Relaxed structures: amorphous Sb39P11Te50

A learned potential made each cell by melting and quenching, and DFT then relaxed it at 0 K.

A cell of the glass, with its volume free (11 P, 39 Sb and 50 Te atoms), relaxed in r2SCAN+rVV10:
100
Lattice="14.9813 0 0 0 14.9813 0 0 0 14.9813" pbc="T T T"
Te 9.985 8.794 0.15
Sb 0.637 1.293 0.158
Te 1.903 6.455 0.192
Te 1.025 10.833 0.216
Sb 12.317 10.414 0.259
Te 10.377 12.519 0.332
Te 2.432 14.129 0.336
Sb 7.333 1.332 0.613
Sb 6.984 10.886 0.642
Sb 11.874 14.922 0.598
P 13.383 7.435 0.69
P 14.644 5.634 0.967
Sb 11.065 6.297 1.027
Te 8.008 4.006 1.595
Te 4.469 1.913 1.905
Sb 2.689 9.782 2.248
Te 4.848 11.691 2.296
Te 11.777 3.304 2.581
P 13.666 8.423 2.71
Te 1.268 3.6 3.069
Te 9.766 0.296 3.325
Te 4.37 5.795 3.442
Sb 3.417 14.68 3.398
Te 14.171 0.087 3.524
P 0.131 6.886 3.473
Te 7.984 8.491 3.483
Te 11.863 11.896 3.538
Te 7.812 13.288 3.472
P 11.974 7.393 3.763
Sb 5.836 3.373 3.97
Sb 9.627 4.688 4.078
Te 1.784 11.663 4.261
Sb 13.877 2.859 4.448
P 13.512 5.927 4.67
Sb 6 0.043 4.84
P 1.538 7.714 4.897
Sb 9.833 10.105 4.887
Sb 13.659 10.377 5.221
Sb 1.9 1.392 5.27
Sb 12.024 14.243 5.27
Sb 5.879 7.933 5.377
Sb 2.426 5.21 5.457
P 11.804 8.514 5.618
Sb 4.141 10.949 5.709
Sb 9.891 2.367 5.758
Te 7.169 5.552 6.235
Te 4.226 2.683 6.319
P 13.45 7.029 6.595
P 0.263 8.272 6.619
Te 11.017 4.858 6.902
Te 5.625 13.143 6.861
Te 1.435 14.108 7.135
Te 9.352 13.726 7.383
Te 7.779 2.019 7.498
Te 13.357 12.074 7.476
Te 12.823 1.44 7.637
Sb 9.203 7.05 7.578
Te 7.072 9.565 7.571
Te 3.772 6.412 7.901
Te 14.676 4.731 7.961
Te 2.658 10.547 8.092
Sb 10.741 11.534 8.522
Sb 1.227 7.069 8.783
Te 1.733 2.753 9.143
Sb 3.46 13.423 9.108
Sb 10.371 0.617 9.306
Te 12.188 7.888 9.347
Sb 14.851 0.574 9.441
Sb 4.893 9.204 9.404
Sb 6.289 4.093 9.754
Te 4.21 1.276 9.872
Sb 12.782 5.218 10.118
Te 8.555 5.954 10.143
Te 11.661 13.338 10.567
Te 7.5 0.116 10.679
Te 5.631 11.566 10.883
Te 8.859 9.899 11.486
Te 1.703 13.397 11.489
Te 12.985 1.64 11.644
Te 4.479 5.393 11.602
Te 2.289 9.112 11.567
Sb 7.868 2.713 11.778
Te 0.025 5.718 11.811
Sb 6.801 7.837 11.841
Sb 11.114 8.278 12.06
Te 12.956 10.398 12.45
Sb 3.638 0.277 12.681
Sb 8.947 13.462 12.679
Sb 3.593 11.25 12.921
Te 2.013 2.548 13.021
Sb 13.895 14.628 13.425
P 6.038 2.259 13.505
Te 11.227 4.812 13.55
Sb 0.401 8.428 13.627
Te 9.881 1.016 13.806
Sb 13.93 4.142 13.934
Te 7.808 6.055 13.882
Sb 5.346 4.646 14.197
Te 5.251 9.073 14.245
Te 6.448 13.309 14.168

A cell of the glass, with its volume free (11 P, 39 Sb and 50 Te atoms), relaxed in r2SCAN+rVV10:
100
Lattice="14.9305 0 0 0 14.9305 0 0 0 14.9305" pbc="T T T"
Te 6.984 5.123 0.039
Te 6.167 9.107 0.072
Te 13.584 10.423 0.142
Te 8.028 1.188 0.248
Te 3.015 0.064 0.283
Sb 14.016 7.62 0.273
Sb 2.328 4.567 0.832
Te 13.391 2.499 0.881
Te 2.812 11.351 1.038
Sb 9.198 3.65 1.558
Sb 8.041 7.423 1.59
Sb 11.033 10.162 1.641
Sb 7.05 11.447 1.573
Sb 10.238 14.432 1.627
Sb 4.059 2.318 1.665
Sb 14.762 0.215 1.844
Sb 3.656 8.72 1.882
Te 10.789 6.036 2.895
Te 11.276 1.955 3.049
Te 0.463 4.369 2.956
Te 0.956 8.328 3.243
Te 11.958 12.556 3.256
Sb 1.638 12.473 3.383
Te 4.57 5.925 3.483
Te 8.467 9.912 3.511
Te 8.122 14.068 3.524
Te 7.284 3.489 3.623
Sb 2.265 1.46 3.728
Te 3.847 14.047 4.156
Te 4.768 10.126 4.263
Sb 1.954 6.013 4.738
Sb 12.465 8.399 4.8
Sb 13.355 0.272 4.864
Sb 9.217 1.952 5.228
Sb 9.123 5.84 5.151
Sb 9.698 12.422 5.24
Sb 1.938 10.221 5.27
Sb 5.769 7.707 5.493
Te 13.758 10.815 5.933
Te 3.242 2.897 5.983
Te 13.867 6.3 6.06
Te 13.783 2.707 6.289
P 10.486 3.978 6.28
Te 0.549 14.017 6.441
Te 10.273 8.21 6.522
Te 6.771 12.96 6.626
Te 11.012 14.656 6.632
Te 7.018 1.892 7.262
Te 3.67 7.38 7.357
Sb 1.156 1.689 7.575
Te 7.251 5.687 7.845
Te 7.138 9.872 7.889
Te 3.05 11.815 7.906
P 14.565 9.698 8.048
Sb 9.192 3.668 8.481
Sb 8.183 14.528 8.494
Te 11.286 11.387 8.631
Sb 13.86 6.664 8.913
Te 4.281 2.133 9.224
P 12.706 9.382 9.183
Sb 4.54 9.581 9.215
Sb 0.56 11.71 9.298
Te 0.475 4.314 9.517
Sb 13.072 13.754 9.452
Te 11.245 5.603 9.739
Sb 8.381 7.973 9.721
Te 11.264 1.468 9.803
Sb 5.223 5.163 9.884
P 5.02 13.57 9.961
Te 1.734 8.067 10.249
Sb 8.341 11.86 10.412
P 6.627 0.02 10.632
P 5.78 11.63 10.717
Te 0.435 0.216 11.048
Sb 12.606 3.523 11.145
Te 7.161 3.393 11.382
Te 6.145 7.49 11.412
Sb 2.83 2.31 11.599
Sb 13.003 9.828 11.827
Te 11.834 12.912 11.848
P 3.742 13.52 11.833
Sb 1.003 10.32 11.86
Te 9.092 9.734 12.109
P 7.945 13.878 12.055
Sb 1.222 5.931 12.164
Te 13.146 7.012 12.524
Te 3.913 4.806 12.639
Sb 8.499 5.614 12.621
Sb 9.39 1.461 12.704
P 5.058 11.957 12.782
Sb 4.884 0.534 13.089
Sb 0.939 13.509 13.242
Te 12.341 0.284 13.505
Te 10.784 3.936 13.523
P 6.584 13.345 13.672
Te 0.612 3.197 13.897
Te 1.743 7.986 14.257
Te 10.129 7.827 14.654
P 13.842 13.646 14.817
Te 9.409 11.873 14.922

A cell of the glass, with its volume free (11 P, 39 Sb and 50 Te atoms), relaxed in r2SCAN+rVV10:
100
Lattice="14.9636 0 0 0 14.9636 0 0 0 14.9636" pbc="T T T"
Te 12.239 14.586 0.365
P 11.674 6.472 0.464
Te 1.49 5.438 0.768
Te 5.276 13.157 0.788
Sb 6.877 10.795 1.089
Te 8.166 7.13 1.305
P 11.098 4.635 1.523
Te 2.78 7.863 1.581
Te 1.324 11.779 1.572
Te 3.131 0.58 1.752
Te 6.113 2.862 2.124
Sb 0.377 1.06 2.363
Te 9.219 12.549 2.381
Sb 7.394 0.287 2.485
Sb 10.563 9.934 2.648
Sb 0.457 9.336 2.697
Sb 13.04 3.505 2.845
Sb 3.712 12.427 3.095
Te 14.325 6.006 3.156
Te 5.303 10.047 3.326
Sb 8.399 4.494 3.41
Te 12.942 11.289 3.361
Te 9.846 1.514 3.516
Te 4.374 5.446 3.887
Sb 11.238 13.98 3.882
Sb 12.026 7.434 4.028
Te 1.387 3.06 4.121
Te 6.805 6.602 4.616
Sb 4.861 2.75 4.858
Te 6.014 14.495 4.855
Te 9.268 9.283 5.14
Te 2.12 10.034 5.069
Sb 7.643 11.95 5.205
Te 10.403 5.632 5.511
Sb 12.017 3.201 5.637
Te 13.618 0.382 5.668
Sb 0.726 12.515 5.679
Sb 7.454 3.408 5.986
Te 13.478 8.19 6.28
Sb 2.774 6.443 6.425
Te 9.967 13.282 6.363
Sb 11.835 10.547 6.58
Sb 0.893 2.082 6.839
Sb 14.287 4.494 6.997
Te 2.849 13.61 7.274
Sb 8.154 0.95 7.411
Te 5.029 7.819 7.432
Sb 4.074 10.929 7.389
Te 3.33 3.898 7.59
Te 14.137 11.837 7.932
Te 6.736 11.764 8.037
Sb 12.419 14.663 8.215
Sb 6.29 4.963 8.287
Sb 8.329 8.751 8.448
Te 10.535 2.05 8.514
Te 1.208 7.93 8.68
Te 8.939 5.925 8.954
P 5.188 0.644 9.192
P 6.666 2.26 9.166
Te 10.767 10.031 9.268
Te 14.546 0.927 9.632
Sb 13.295 3.853 9.657
Te 12.515 6.672 9.815
Sb 3.425 9.35 9.877
Te 3.235 1.551 10.405
Sb 1.978 13.752 10.529
Sb 10.221 13.18 10.71
Sb 6.484 14.164 10.903
Te 7.096 9.27 10.965
Te 0.745 4.241 11.107
Te 1.258 10.735 11.232
Te 5.412 4.968 11.262
Sb 0.342 7.024 11.293
Sb 7.517 2.935 11.536
Te 4.377 12.433 11.47
Te 12.918 12.718 11.516
Te 10.152 0.914 11.85
P 10.511 4.561 11.935
P 11.418 6.604 12.081
Sb 7.522 6.725 12.092
Te 2.934 7.356 12.522
Sb 13.563 0.399 12.799
Te 6.148 1.02 13.094
P 12.151 3.703 13.233
Sb 8.856 12.316 13.165
Te 0.984 13.903 13.356
P 12.884 5.797 13.626
P 9.184 4.678 13.784
Sb 2.061 9.675 13.969
Te 5.313 9.755 13.952
Te 10.671 10.347 13.987
Sb 2.762 1.599 14.053
Sb 13.175 11.643 14.319
Te 3.716 4.281 14.411
P 9.748 6.756 14.383
Te 14.229 8.94 14.449
Sb 5.828 7.034 14.519
Sb 9.548 14.848 14.462
P 10.646 3.309 14.833
Te 0.119 2.567 14.912

A cell of the glass, with its volume free (11 P, 39 Sb and 50 Te atoms), relaxed in r2SCAN+rVV10:
100
Lattice="15.0083 0 0 0 15.0083 0 0 0 15.0083" pbc="T T T"
Te 13.355 10.644 0.605
Te 0.507 14.64 0.737
Te 5.957 12.619 0.795
Sb 9.58 1.033 0.987
Sb 6.158 6.497 0.972
Te 14.76 7.956 0.973
Te 1.908 12.137 0.953
Te 9.267 3.874 1.126
Sb 12.392 4.725 1.14
Sb 13.525 1.987 1.23
Te 10.273 7.914 1.201
Sb 7.229 9.236 1.216
Te 0.331 5.163 1.324
Te 4.382 9.752 1.488
P 3.75 7.23 1.66
Sb 9.805 12.629 1.777
P 12.258 13.464 2.069
Sb 3.84 13.899 2.14
Te 3.464 2.698 2.47
Te 7.025 0.514 2.789
P 12.005 0.544 2.798
Sb 11.21 10.037 2.93
Sb 9.118 6.462 3.419
Sb 6.078 3.116 3.599
Sb 14.677 2.598 4.212
Sb 11.745 5.449 4.242
Te 13.131 7.917 4.244
Te 5.434 7.51 4.36
P 13.377 0.379 4.547
Sb 2.932 9.063 4.719
Te 3.738 12.709 4.738
Te 9.742 12.75 4.716
Sb 0.902 13.599 4.727
Te 2.285 1.67 4.828
Te 9.135 8.98 4.808
Sb 6.865 12.196 4.986
Te 10.075 2.527 5.304
Te 1.576 6.565 5.268
Te 0.144 10.807 5.304
Sb 4.074 5.281 5.408
Sb 7.735 14.908 5.464
Te 5.749 2.115 6.22
Sb 11.67 0.458 6.446
Te 14.284 3.941 6.615
Sb 11.503 8.746 6.797
Te 8.247 5.707 6.961
Te 11.145 5.866 7.015
Te 0.674 14.555 7.379
Sb 6.125 8.46 7.454
Te 3.476 9.536 7.51
Te 12.116 11.964 7.531
Te 7.431 11.483 7.661
Sb 8.544 2.884 7.759
Te 5.16 5.745 8.036
Te 14.254 8.254 8.07
Sb 14.759 11.165 8.111
Sb 13.515 1.742 8.287
Te 4.492 14.583 8.666
Te 2.481 2.934 8.826
Te 8.791 14.702 9.103
Sb 2.104 5.687 9.276
Sb 4.973 11.79 9.334
Te 11.061 3.358 9.373
Te 10.323 8.799 9.606
P 6.751 8.686 9.991
Sb 8.442 6.749 10.222
Sb 11.078 12.276 10.228
Te 14.413 5.004 10.257
Te 6.534 3.07 10.504
Sb 2.285 14.516 10.618
Sb 13.395 7.716 10.743
Te 12.589 14.646 10.702
Sb 6.394 0.174 10.937
P 4.85 8.237 10.931
Te 2.224 11.772 10.919
Sb 10.235 1.2 11.036
Te 1.075 8.459 11.423
Te 13.38 10.972 11.378
Sb 3.429 2.962 11.671
P 2.951 5.476 11.697
Te 6.588 12.175 11.698
P 5.028 6.149 11.774
P 5.099 9.161 12.955
Te 3.872 15.001 12.958
Te 8.551 6.754 13.12
Te 0.993 2.452 13.216
Sb 7.577 3.34 13.271
Te 12.323 4.904 13.346
Sb 0.162 5.12 13.267
Sb 7.655 9.432 13.35
Sb 4.187 12.155 13.448
Sb 11.673 9.928 13.458
Te 10.183 12.31 13.608
Te 7.672 0.502 13.845
P 4.884 7.141 13.769
Te 11.902 1.211 14.065
Sb 1.701 8.923 14.155
Te 5.032 3.73 14.352
P 2.937 6.731 14.637
Sb 12.975 13.546 14.606

A cell of the glass, with its volume free (11 P, 39 Sb and 50 Te atoms), relaxed in r2SCAN+rVV10:
100
Lattice="14.9594 0 0 0 14.9594 0 0 0 14.9594" pbc="T T T"
Te 0.466 9.238 0.556
Te 3.396 6.851 0.786
Te 7.137 8.781 0.938
P 3.551 13.372 0.997
Sb 0.789 4.93 1.168
Sb 4.634 3.95 1.365
Sb 8.207 13.529 1.469
Te 14.244 2.431 1.558
Sb 9.689 10.963 1.648
Sb 8.574 6.264 1.726
Sb 3.063 10.953 1.797
Te 6.345 1.5 1.885
Te 10.098 3.509 2.039
Sb 1.416 14.401 2.107
Te 12.287 12.018 2.502
Sb 12.118 14.865 2.61
Te 5.3 12.598 2.69
Te 13.578 5.979 2.826
Sb 14.134 8.746 3.035
Sb 5.575 8.111 3.156
Te 2.731 1.406 3.734
Te 6.413 5.445 3.677
Te 1.314 12.068 3.744
Te 10.137 7.388 3.885
Te 1.81 8.298 3.959
Te 9.687 14.764 4.144
Sb 0.12 2.474 4.288
Sb 8.94 2.577 4.416
Te 8.515 11.153 4.534
Te 13.904 14.845 4.836
Sb 7.815 8.471 5.03
Te 2.51 4.832 5.209
Sb 4.103 13.482 5.521
Te 11.421 3.456 5.617
Sb 11.356 11.904 5.891
Sb 0.774 6.769 6.24
Te 4.531 10.74 6.199
Te 11.688 9.099 6.408
Te 6.67 14.381 6.388
Sb 11.487 0.912 6.91
Te 5.057 7.101 6.874
Te 5.596 2.927 6.964
Sb 1.836 10.404 6.958
P 2.106 3.354 7.268
Sb 7.452 11.852 7.449
Te 13.931 12.278 7.382
Sb 8.173 4.17 7.678
P 12.671 6.38 7.787
P 13.562 4.228 7.967
Te 2.698 7.842 8.102
Te 2.752 14.313 8.063
P 0.762 4.784 8.329
Te 8.565 8.514 8.264
Te 9.986 12.789 8.317
P 3.917 4.093 8.427
Te 13.842 1.208 8.574
Te 9.131 1.655 8.553
Sb 12.691 10.183 8.825
P 11.054 5.651 9.131
Te 14.26 7.773 9.279
Sb 1.971 11.935 9.493
Sb 5.105 0.299 9.684
Sb 6.291 7.674 9.701
P 3.682 2.559 10.017
P 12.659 4.355 9.977
Sb 4.41 10.46 10.197
Te 6.481 12.387 10.177
Te 7.279 4.94 10.281
P 0.816 4.286 10.494
Sb 11.949 1.935 10.631
Sb 9.876 9.672 10.568
P 1.64 2.344 10.667
Sb 11.38 7.199 11.186
Te 12.626 12.955 11.212
Te 2.852 5.975 11.518
Sb 0.094 14.503 11.504
Te 1.04 9.415 11.753
Te 3.525 14.217 11.802
Te 7.004 1.354 12.12
Sb 4.693 3.85 12.089
Te 7.605 8.946 12.143
Sb 9.048 6.299 12.58
Sb 8.975 13.45 12.567
Te 13.836 1.745 12.777
Te 10.507 3.696 12.886
Sb 3.454 10.297 12.997
Sb 4.584 7.628 13.353
Sb 13.639 9.656 13.383
Te 14.616 5.607 13.648
Te 10.236 11.014 13.625
Te 0.86 13.171 13.895
Sb 5.098 0.243 14.015
Sb 12.956 12.43 13.98
Te 3.041 2.633 14.126
Te 6.733 12.603 14.089
Te 6.623 4.915 14.542
Te 10.191 14.868 14.745
Te 10.744 7.451 14.791
Sb 8.27 2.458 14.862
Sb 12.165 4.97 14.93

A cell of the glass, with its volume free (11 P, 39 Sb and 50 Te atoms), relaxed in r2SCAN+rVV10:
100
Lattice="15.1222 0 0 0 15.1222 0 0 0 15.1222" pbc="T T T"
Te 10.264 10.97 0.018
Sb 4.947 11.335 0.112
Sb 13.052 5.137 0.329
Te 6.403 8.941 0.602
Te 2.913 14.46 0.571
Te 0.911 3.162 0.756
Te 11.006 7.216 0.83
Te 13.88 14.349 0.946
Te 6.976 1.352 1.18
Te 11.209 2.267 1.171
Te 7.769 12.87 1.589
Sb 5.115 3.559 1.692
Te 3.194 6.124 1.948
Sb 1.761 12.237 1.975
Sb 1.205 0.819 2.286
Te 13.704 10.431 2.382
Sb 0.481 8.3 2.582
Sb 8.581 10.373 2.694
Sb 12.141 0.174 2.921
Sb 5.635 13.922 3.136
Te 4.238 11.429 3.198
Te 7.409 6.268 3.486
Te 3.64 2.12 3.728
Sb 4.814 7.491 3.805
Te 13.829 2.122 4.126
Te 13.981 6.419 4.068
Sb 2.027 4.549 4.194
Te 10.675 11.764 4.197
Te 10.225 4.037 4.301
Sb 11.888 9.167 4.288
Sb 8.36 1.197 4.795
Te 1.811 9.256 4.907
Te 6.794 10.211 5.033
Te 14.421 13.425 5.033
Te 6.9 13.996 5.669
Te 3.767 5.906 5.931
Te 3.051 13.257 6.05
Sb 11.925 2.726 6.202
Sb 7.674 6.978 6.185
P 9.804 8.397 6.287
Sb 0.595 0.697 6.404
Te 10.439 0.347 6.528
Te 6.869 2.941 6.492
Sb 0.823 11.55 6.457
Sb 8.958 10.796 6.731
Sb 14.711 7.218 6.776
Te 13.178 9.716 6.764
Sb 9.167 4.58 6.886
Te 0.639 3.89 7.064
Sb 4.91 11.6 7.612
Te 12.506 5.913 8.175
Te 13.64 0.849 8.352
Te 3.242 9.439 8.425
Sb 10.829 8.174 8.635
P 1.693 14.869 8.604
P 3.9 14.954 8.592
Sb 14.254 13.22 9.025
Sb 6.32 7.849 9.221
Te 5.345 4.556 9.324
Te 7.505 10.397 9.305
Te 11.527 12.323 9.251
Sb 6.795 2.149 9.735
Sb 1.757 4.08 9.708
P 4.476 13.086 9.66
Te 8.799 6.479 9.855
Te 1.276 6.942 10.033
P 2.415 12.496 10.159
P 1.552 1.167 10.287
Te 9.432 2.979 10.387
Te 7.877 13.909 10.444
Sb 10.313 0.281 10.467
P 3.766 1.041 10.539
Te 14.815 10.239 10.836
Sb 2.615 10.149 11.136
Te 14.556 3.595 11.212
Sb 13.974 6.329 11.35
P 14.056 14.26 11.393
Te 5.459 7.95 11.913
Te 11.446 8.824 12
Sb 11.169 11.81 12.049
Sb 5.748 5.161 12.104
P 0.853 15.092 12.071
P 2.298 13.434 12.167
P 3.882 14.944 12.35
Te 5.501 11.405 12.374
Te 6.224 2.088 12.632
Sb 14.022 12.106 12.815
Sb 6.295 14.089 12.87
Te 3.114 5.009 13.075
Te 11.723 4.154 13.169
Te 10.546 14.87 13.279
Sb 9.488 6.85 13.472
Sb 8.206 9.466 13.579
Sb 12.757 1.403 14.089
Te 14.867 6.916 14.152
Sb 8.476 2.725 14.295
Sb 3.446 2.616 14.554
Sb 12.613 9.218 14.663
Te 7.507 5.284 15.05
Te 2.221 10.315 15.079
